Relaxed structures: R-3m Y2C(0001) on P-3m1 Ta2C(0001)

3 cells of Y2C(0001) on 4 of Ta2C(0001), with [1-100] along [11-20]; the film is strained by −0.8% and −0.8% in the plane and +0.9% along its normal. The learned potential PET-MAD placed the film on the substrate, for up to three pairs of terminations. DFT then relaxed up to 6 Å on each side of the interface, with the rest of the substrate held and the rest of the film rigid, and the same atoms of each slab alone.

The interface (18 C, 24 Ta and 12 Y atoms), relaxed in r2SCAN+rVV10:
54
Lattice="6.2052 0 0 -3.1026 5.3739 0 0 0 38.4" pbc="T T F"
Ta 1.552 0.9 7.139
Ta 4.655 0.9 7.139
Ta 0.001 3.587 7.139
Ta 3.104 3.587 7.139
C 0.005 0.004 8.406
C 3.107 0.004 8.406
C -1.547 2.691 8.406
C 1.556 2.691 8.406
Ta 0.005 1.795 9.652
Ta 3.108 1.795 9.652
Ta -1.546 4.482 9.652
Ta 1.556 4.482 9.652
Ta 1.551 0.896 12.067
Ta 4.654 0.896 12.067
Ta 0 3.583 12.067
Ta 3.103 3.583 12.067
C 0 0 13.319
C 3.103 0 13.319
C -1.551 2.687 13.319
C 1.551 2.687 13.319
Ta 0 1.791 14.572
Ta 3.103 1.791 14.572
Ta -1.551 4.478 14.572
Ta 1.551 4.478 14.572
Ta 1.548 0.898 17.007
Ta 4.652 0.894 17.016
Ta 0 3.588 17.016
Ta 3.096 3.587 17.017
C 3.107 0.007 18.257
C 1.541 2.696 18.257
C 4.65 2.689 18.261
C 3.098 5.369 18.257
Ta -0.013 1.772 19.48
Ta 3.077 1.815 19.482
Ta -1.533 4.49 19.482
Ta 1.543 4.484 19.546
Y 3.618 0.887 22.454
Y 0.507 2.702 22.457
Y 3.593 4.474 22.454
C 1.538 0.899 23.828
C 4.642 2.689 23.831
C 1.539 4.481 23.814
Y 5.677 0.896 25.146
Y 2.572 2.688 25.146
Y -0.529 4.482 25.145
Y 1.521 0.88 28.547
Y 4.624 2.672 28.547
Y 1.521 4.463 28.547
C 5.654 0.882 29.934
C 2.551 2.673 29.934
C -0.551 4.464 29.934
Y 3.59 0.882 31.241
Y 0.487 2.673 31.241
Y 3.59 4.465 31.241

The strained slab of R-3m Y2C(0001) alone (6 C and 12 Y atoms), relaxed in r2SCAN+rVV10:
18
Lattice="6.2052 0 0 -3.1026 5.3739 0 0 0 22.4" pbc="T T F"
Y 3.615 0.931 6.882
Y 0.512 2.722 6.882
Y -2.591 4.514 6.882
C 1.546 0.931 8.115
C -1.557 2.723 8.115
C 1.546 4.514 8.115
Y -0.522 0.933 9.565
Y 2.581 2.724 9.565
Y -0.522 4.516 9.565
Y 1.519 0.936 12.891
Y 4.622 2.727 12.891
Y 1.519 4.518 12.891
C 5.652 0.937 14.278
C 2.55 2.728 14.278
C -0.553 4.519 14.278
Y 3.588 0.937 15.585
Y 0.486 2.728 15.585
Y 3.588 4.52 15.585
